Relaxed structures: F-43m CdSe(110) on Fm-3m PbS(110)

1 cell of CdSe(110) on 1 of PbS(110), with [1-10] along [1-10]; the film is strained by −2.7% and −2.7% in the plane and +2.9% along its normal. The learned potential PET-MAD placed the film on the substrate, for up to three pairs of terminations. DFT then relaxed up to 6 Å on each side of the interface, with the rest of the substrate held and the rest of the film rigid, and the same atoms of each slab alone.

The interface (11 Cd, 11 Pb, 11 S and 11 Se atoms), relaxed in r2SCAN+rVV10:
44
Lattice="4.2033 0 0 0 5.9444 0 0 0 60.48" pbc="T T F"
Pb 0.002 0.223 7.404
S 4.201 2.885 7.479
S 2.102 0.034 9.254
Pb 2.099 3.016 9.322
Pb 4.202 0.081 11.625
S 0.002 2.871 11.652
S 2.102 0 13.648
Pb 2.102 2.972 13.648
Pb 0 0 15.749
S 0 2.972 15.749
S 2.102 0 17.851
Pb 2.102 2.972 17.851
Pb 0 0 19.952
S 0 2.972 19.952
S 2.102 0 22.054
Pb 2.102 2.972 22.054
S 0 3.016 24.144
Pb 4.202 5.923 24.107
S 2.101 0.005 26.285
Pb 2.099 2.944 26.32
S 4.202 3.097 28.311
Pb 4.201 5.869 28.26
Se 2.102 0.647 30.592
Cd 0 2.314 30.741
Cd 2.103 5.304 32.848
Se 0.001 3.726 32.914
Se 2.1 0.722 35.105
Cd 4.202 2.279 35.108
Se 4.201 3.699 37.324
Cd 2.099 5.26 37.325
Se 2.099 0.727 39.547
Cd 4.201 2.288 39.548
Se 4.201 3.699 41.77
Cd 2.099 5.26 41.771
Se 2.099 0.727 43.992
Cd 4.201 2.288 43.993
Se 4.201 3.699 46.216
Cd 2.099 5.26 46.217
Cd 0.002 2.24 48.381
Se 2.103 0.675 48.479
Se 0.001 3.698 50.577
Cd 2.104 5.265 50.789
Cd 0.004 1.813 52.326
Se 2.106 0.554 53.091

The strained slab of F-43m CdSe(110) alone (11 Cd and 11 Se atoms), relaxed in r2SCAN+rVV10:
22
Lattice="4.2033 0 0 0 5.9444 0 0 0 35.84" pbc="T T F"
Se 2.103 0.56 6.599
Cd 0.001 1.82 7.364
Cd 2.101 5.273 8.901
Se 4.202 3.705 9.113
Se 2.1 0.681 11.213
Cd 4.202 2.246 11.307
Se 4.198 3.706 13.473
Cd 2.096 5.266 13.475
Se 2.096 0.734 15.697
Cd 4.198 2.294 15.697
Se 4.198 3.706 17.919
Cd 2.096 5.266 17.921
Se 2.096 0.734 20.142
Cd 4.198 2.294 20.143
Se 4.198 3.706 22.366
Cd 2.096 5.266 22.366
Cd 4.202 2.246 24.531
Se 2.1 0.681 24.629
Se 4.202 3.705 26.727
Cd 2.101 5.272 26.939
Cd 0.001 1.82 28.476
Se 2.103 0.56 29.241
